Relaxed point defects in Sn3O4 (P21/c)

Each is one defect in a periodic cell, named by the atoms that it adds and removes. Nearby atoms may have rearranged, and its site needn't be the most stable one. Unless it was free, the lattice is the bulk crystal's, which may come from another functional.

One interstitial Na atom (NaO32Sn24, charge +1), loosely relaxed in r2SCAN+rVV10:
57
Lattice="0 -9.6865 0 7.6651 -4.8433 5.7166 -8.6182 -4.8433 5.745" pbc="T T T"
Sn 0.075 -0.198 0.094
O 0.705 -3.282 1.283
O 0.866 -8.416 1.511
O -0.826 -5.832 1.496
O -0.968 -10.682 1.624
Sn -0.208 -12.095 2.925
O 1.656 -11.183 2.887
O -2.063 -8.114 2.879
Sn -0.169 -7.26 2.949
O 1.697 -6.356 2.934
O -2.056 -3.351 2.918
Sn -5.842 -4.757 4.035
Sn -5.799 -9.746 4.137
Sn 2.344 -9.643 4.087
Sn 2.385 -4.82 4.147
O 0.516 -3.856 4.182
O 0.482 -8.67 4.274
O -1.168 -6.216 4.395
Sn -3.032 -12.097 4.537
Sn 5.02 -12.117 4.461
O -1.148 -11.138 4.478
Sn -3.023 -7.228 4.546
Sn 5.058 -7.24 4.508
Sn -0.469 -14.49 5.724
O 1.429 -10.572 5.748
O -2.328 -8.775 5.739
O -6.641 -5.763 5.732
O -2.359 -13.619 5.756
O 5.951 -13.543 5.751
Na -8.576 -12.093 5.754
O -6.862 -10.639 5.762
Sn -0.46 -9.701 5.776
O 5.722 -8.741 5.775
O 1.401 -5.726 5.768
O 0.216 -13.052 7.024
Sn 2.102 -12.1 6.961
Sn -5.977 -7.26 7.006
Sn 2.099 -7.273 6.958
Sn -5.931 -12.069 7.056
O 0.243 -8.283 7.097
O -1.412 -15.525 7.224
O -1.439 -10.643 7.325
Sn -3.268 -14.544 7.424
Sn 4.873 -14.443 7.361
Sn -3.311 -9.683 7.36
Sn 4.921 -9.754 7.468
Sn -0.759 -7.25 8.546
O 1.135 -16.08 8.627
O -2.583 -12.999 8.618
Sn -0.717 -12.094 8.581
O 1.135 -11.163 8.588
O -2.622 -8.154 8.578
O 0.04 -13.514 9.875
O -1.785 -15.777 9.991
O -0.095 -8.681 9.996
O -1.623 -11.222 10.227
Sn -0.995 -14.301 11.414

One interstitial Na atom (NaO32Sn24, charge -1), loosely relaxed in r2SCAN+rVV10:
57
Lattice="0 -9.6865 0 7.6651 -4.8433 5.7166 -8.6182 -4.8433 5.745" pbc="T T T"
Sn -0.005 -9.676 0.022
Sn 0.047 -4.799 0.038
O 0.747 -8.205 1.262
O 0.647 -3.368 1.398
O -0.984 -5.851 1.479
O -0.919 -10.607 1.611
O -2.133 -8.147 2.817
Sn -0.243 -7.26 2.8
O -2.085 -3.383 2.757
O 1.626 -11.181 2.95
O 1.574 -6.28 2.871
Sn -0.307 -12.038 2.983
Sn -3.797 -12.455 3.872
Sn -5.756 -9.662 4.122
Sn 2.366 -9.583 4.106
O 0.473 -8.67 4.12
Sn 2.299 -4.798 4.117
Sn -5.784 -4.874 4.182
O 0.428 -3.813 4.242
Sn 5.018 -7.279 4.364
O -1.134 -6.339 4.39
O -1.234 -11.036 4.474
Sn -3.047 -7.195 4.468
Sn 5.182 -11.994 4.59
O -2.526 -13.98 5.574
O 5.818 -8.789 5.576
O 5.799 -13.617 5.719
Sn -0.472 -9.583 5.703
Sn -0.534 -4.888 5.718
O -6.683 -10.513 5.817
O 1.39 -10.517 5.754
O -2.335 -8.648 5.769
O -6.799 -5.811 5.774
O 1.389 -5.655 5.811
Na -2.216 -11.999 6.212
Sn 1.987 -12.144 6.857
Sn 2.205 -7.302 6.893
O 0.02 -12.94 6.969
Sn -5.963 -12.077 7.03
O 0.288 -8.186 7.025
Sn -6.098 -7.284 7.062
Sn 4.815 -9.687 7.202
O -1.374 -15.517 7.337
Sn -3.289 -14.653 7.401
Sn 4.852 -14.558 7.376
O -1.33 -10.451 7.423
Sn -3.282 -9.533 7.439
O -2.541 -12.928 8.411
Sn -0.633 -16.942 8.616
O 1.189 -16.005 8.619
O 1.232 -11.225 8.636
O -2.57 -8.052 8.637
Sn -0.67 -12.023 8.695
O 0.028 -13.497 9.945
O 0.005 -8.77 9.881
O -1.53 -15.972 10.199
O -1.705 -11.117 10.192

One interstitial Na atom (NaO32Sn24, atomic moments summing to 0.4 μB), relaxed in r2SCAN+rVV10:
57
Lattice="0 -9.6865 0 7.6651 -4.8433 5.7166 -8.6182 -4.8433 5.745" pbc="T T T"
Sn 0.073 -0.204 0.097
O 0.709 -3.284 1.29
O 0.873 -8.407 1.518
O -0.835 -5.829 1.492
O -0.975 -10.691 1.62
O -2.052 -8.133 2.847
Sn -0.204 -12.096 2.928
O 1.645 -11.165 2.898
O -2.039 -3.37 2.907
Sn -0.166 -7.259 2.951
O 1.684 -6.326 2.958
Sn 2.35 -9.643 4.114
Sn -5.84 -4.757 4.066
Sn -5.765 -9.729 4.181
Sn 2.422 -4.811 4.196
O 0.533 -3.848 4.195
O 0.489 -8.669 4.283
Sn 5.003 -12.146 4.422
O -1.182 -6.216 4.383
Sn -3.042 -12.08 4.5
O -1.147 -11.137 4.477
Sn -3.036 -7.254 4.501
Sn 5.037 -7.225 4.466
Sn -0.475 -14.488 5.716
O -2.359 -13.604 5.736
O 5.969 -13.546 5.732
O -2.301 -8.759 5.725
Na -8.584 -12.093 5.759
O -6.881 -10.636 5.778
O 1.431 -10.588 5.767
Sn -0.452 -9.703 5.786
O 5.724 -8.724 5.753
O -6.647 -5.782 5.751
O 1.376 -5.743 5.782
O 0.217 -13.053 7.027
Sn 2.113 -12.114 6.999
Sn -5.961 -7.277 7.041
Sn 2.114 -7.249 7.005
Sn -5.916 -12.04 7.092
O 0.259 -8.286 7.114
O -1.417 -15.525 7.216
Sn 4.842 -14.462 7.32
O -1.456 -10.652 7.313
Sn -3.347 -9.694 7.311
Sn -3.275 -14.545 7.393
Sn 4.917 -9.75 7.436
O -2.611 -8.178 8.549
Sn -0.759 -7.249 8.546
O -2.569 -13.024 8.606
Sn -0.72 -12.093 8.578
O 1.117 -11.139 8.597
O 1.124 -16.059 8.658
O 0.051 -13.5 9.884
O -1.791 -15.786 9.985
O -0.089 -8.682 10.004
O -1.631 -11.22 10.218
Sn -0.995 -14.298 11.409
